Relaxed point defects in Cu3PSe4 (Pmn21)

Each is one defect in a periodic cell, named by the atoms that it adds and removes. Nearby atoms may have rearranged, and its site needn't be the most stable one. Unless it was free, the lattice is the bulk crystal's, which may come from another functional.

One interstitial Br atom (BrCu24P8Se32, charge -1), relaxed in r2SCAN:
65
Lattice="7.6747 6.6686 -6.3768 7.6747 -6.6686 -6.3768 -7.6747 6.6686 -6.3768" pbc="T T T"
P 7.623 5.429 -16.08
Se 5.786 4.319 -15.32
Se 9.461 4.334 -15.32
Se 3.793 7.846 -15.195
Cu 5.864 4.478 -12.94
Cu 9.571 4.484 -12.936
P 3.863 7.878 -12.941
Cu 1.988 11.184 -12.87
Cu 0.031 1.048 -12.777
P 3.8 1.206 -12.762
P 11.508 1.178 -12.848
Cu 1.983 4.592 -12.757
Cu 7.616 0.991 -12.746
Cu 0.016 7.625 -12.689
Se 3.999 5.834 -12.169
Se 9.63 2.239 -12.078
Se 1.994 8.906 -12.102
Se 1.967 2.298 -11.978
Se 5.681 2.276 -12.014
Se 7.726 5.607 -11.977
Se 0.006 12.128 -11.976
Se -0.01 5.399 -11.792
Cu 4.575 6.378 -9.892
Cu 11.54 -1.06 -9.678
Cu -1.942 2.184 -9.686
Cu 9.503 2.163 -9.702
P 7.819 5.527 -9.676
Cu -1.801 8.703 -9.7
Cu 1.682 8.687 -9.732
Cu 3.798 -1.081 -9.58
Cu 5.763 2.26 -9.624
P 7.62 -1.072 -9.543
Cu 2.004 2.424 -9.516
P -0.227 5.224 -9.449
Br 2.849 4.826 -9.348
Se 0.015 0.865 -8.991
Se -2.287 4.491 -8.986
Se 5.95 4.567 -8.962
Se 5.828 -2.284 -8.859
Se 9.608 4.446 -8.895
Se 9.512 -2.115 -8.771
Se 7.628 1.012 -8.726
Se 3.849 1.157 -8.727
Se -0.036 7.4 -8.741
Se -3.834 7.953 -8.659
Se 3.796 8.249 -8.7
Se 0.573 3.589 -7.897
Cu 0.066 1.225 -6.58
Cu 5.771 4.474 -6.584
Cu -1.997 4.565 -6.573
Cu 5.783 -2.19 -6.48
P 3.876 1.135 -6.463
Cu 2.046 4.391 -6.228
Se -1.982 2.31 -5.764
Se 5.691 -4.447 -5.684
Se 3.836 -0.961 -5.728
Se 5.716 2.232 -5.684
Se 3.887 5.702 -5.696
Se -3.83 5.77 -5.609
Se 2.055 2.132 -5.487
Se 0.016 5.485 -5.393
Cu 3.652 -0.807 -3.378
Cu -1.833 2.044 -3.415
Cu 1.876 2.3 -3.091
Se 0.043 0.956 -2.436

One interstitial Br atom (BrCu24P8Se32, charge +1), loosely relaxed in r2SCAN:
65
Lattice="7.6747 6.6686 -6.3768 7.6747 -6.6686 -6.3768 -7.6747 6.6686 -6.3768" pbc="T T T"
P 7.697 5.541 -16.044
Se 9.527 4.425 -15.288
Se 5.851 4.476 -15.269
Se 3.825 7.84 -15.108
Cu 5.786 4.519 -12.893
Cu 9.58 4.468 -12.915
P 3.85 7.848 -12.852
P 3.893 1.183 -12.809
P 11.512 1.186 -12.804
Cu 1.983 4.475 -12.75
Cu 2.037 11.241 -12.842
Cu 7.668 0.918 -12.713
Cu 0.021 7.664 -12.689
Se 2.005 8.946 -12.098
Se 2.006 2.185 -12.042
Se 9.641 2.239 -12.043
Se 5.74 2.269 -12.042
Se 3.905 5.774 -12.045
Se 7.708 5.536 -11.943
Se 0.045 12.148 -11.934
Se 0 5.432 -11.826
Cu 4.404 6.12 -9.758
Cu 1.726 8.828 -9.755
Cu 2.048 1.927 -9.713
Cu -1.975 2.214 -9.684
Cu 5.842 2.205 -9.659
Cu 9.562 2.18 -9.666
P 7.751 5.55 -9.662
Cu -1.753 8.879 -9.675
Cu 3.913 -1.136 -9.629
Cu 11.511 -1.05 -9.609
P -0.435 5.518 -9.588
P 7.703 -1.107 -9.477
Se -2.462 4.554 -9.105
Br 2.759 4.405 -9.029
Se 0.003 0.984 -8.903
Se 5.94 4.494 -8.904
Se 9.528 4.455 -8.86
Se 5.878 -2.299 -8.835
Se 9.556 -2.227 -8.77
Se 7.697 0.986 -8.713
Se 3.974 1.064 -8.718
Se -0.009 7.552 -8.744
Se -3.775 8.043 -8.699
Se 3.757 8.087 -8.69
Se 0.171 4.033 -7.965
Cu -1.877 4.545 -6.735
Cu 2.08 4.559 -6.61
Cu 7.692 -5.652 -6.475
Cu 5.75 -2.179 -6.458
Cu 0.046 1.092 -6.485
P 3.892 1.148 -6.469
Cu 5.779 4.523 -6.518
Se 5.715 -4.452 -5.688
Se 3.81 -0.942 -5.69
Se -1.978 2.266 -5.72
Se 2.058 2.26 -5.703
Se 5.721 2.263 -5.672
Se -3.711 5.72 -5.665
Se 3.889 5.735 -5.64
Se 0.063 5.395 -5.377
Cu 3.441 -0.678 -3.369
Cu -1.901 2.071 -3.351
Cu 1.922 2.199 -3.328
Se 0.04 0.98 -2.488

One interstitial Br atom (BrCu24P8Se32, atomic moments summing to 0.8 μB), relaxed in r2SCAN:
65
Lattice="7.6747 6.6686 -6.3768 7.6747 -6.6686 -6.3768 -7.6747 6.6686 -6.3768" pbc="T T T"
P 7.692 5.544 -16.043
Se 9.515 4.406 -15.295
Se 5.853 4.461 -15.273
Se 3.816 7.833 -15.121
Cu 5.806 4.525 -12.896
Cu 9.595 4.48 -12.923
P 3.861 7.848 -12.861
P 3.868 1.186 -12.814
P 11.531 1.185 -12.817
Cu 2.034 11.239 -12.831
Cu 7.669 0.948 -12.704
Cu 1.974 4.508 -12.749
Cu 0.035 7.658 -12.669
Se 3.912 5.781 -12.06
Se 2.02 8.943 -12.084
Se 1.995 2.205 -12.042
Se 9.66 2.243 -12.046
Se 5.718 2.275 -12.045
Se 7.722 5.543 -11.94
Se 0.043 12.153 -11.935
Se -0.005 5.424 -11.799
Cu 4.395 6.119 -9.773
Cu 3.893 -1.15 -9.655
Cu 2.044 1.947 -9.713
Cu -1.981 2.22 -9.689
Cu 5.84 2.216 -9.665
Cu 9.559 2.189 -9.667
P 7.762 5.53 -9.654
Cu 1.714 8.794 -9.732
Cu -1.744 8.865 -9.676
Cu 11.504 -1.059 -9.619
P 7.692 -1.082 -9.484
P -0.436 5.434 -9.532
Se -2.477 4.558 -9.169
Br 2.797 4.369 -9.146
Se 0.009 0.991 -8.9
Se 5.944 4.505 -8.896
Se 9.553 4.476 -8.855
Se 5.876 -2.289 -8.819
Se 9.537 -2.215 -8.762
Se 7.695 1.002 -8.691
Se 3.98 1.056 -8.747
Se -0.027 7.51 -8.727
Se -3.778 8.075 -8.694
Se 3.758 8.072 -8.698
Se 0.189 3.985 -7.892
Cu -1.894 4.506 -6.747
Cu 2.102 4.525 -6.604
Cu 7.704 -5.648 -6.473
Cu 5.751 -2.175 -6.45
Cu 0.055 1.104 -6.475
P 3.881 1.151 -6.497
Cu 5.777 4.519 -6.512
Se 5.726 -4.449 -5.688
Se 3.806 -0.918 -5.707
Se -1.984 2.271 -5.707
Se 2.064 2.261 -5.678
Se 5.713 2.254 -5.679
Se -3.702 5.724 -5.684
Se 3.878 5.737 -5.655
Se 0.058 5.44 -5.334
Cu 3.458 -0.633 -3.382
Cu -1.9 2.084 -3.347
Cu 1.899 2.199 -3.299
Se 0.03 0.967 -2.485
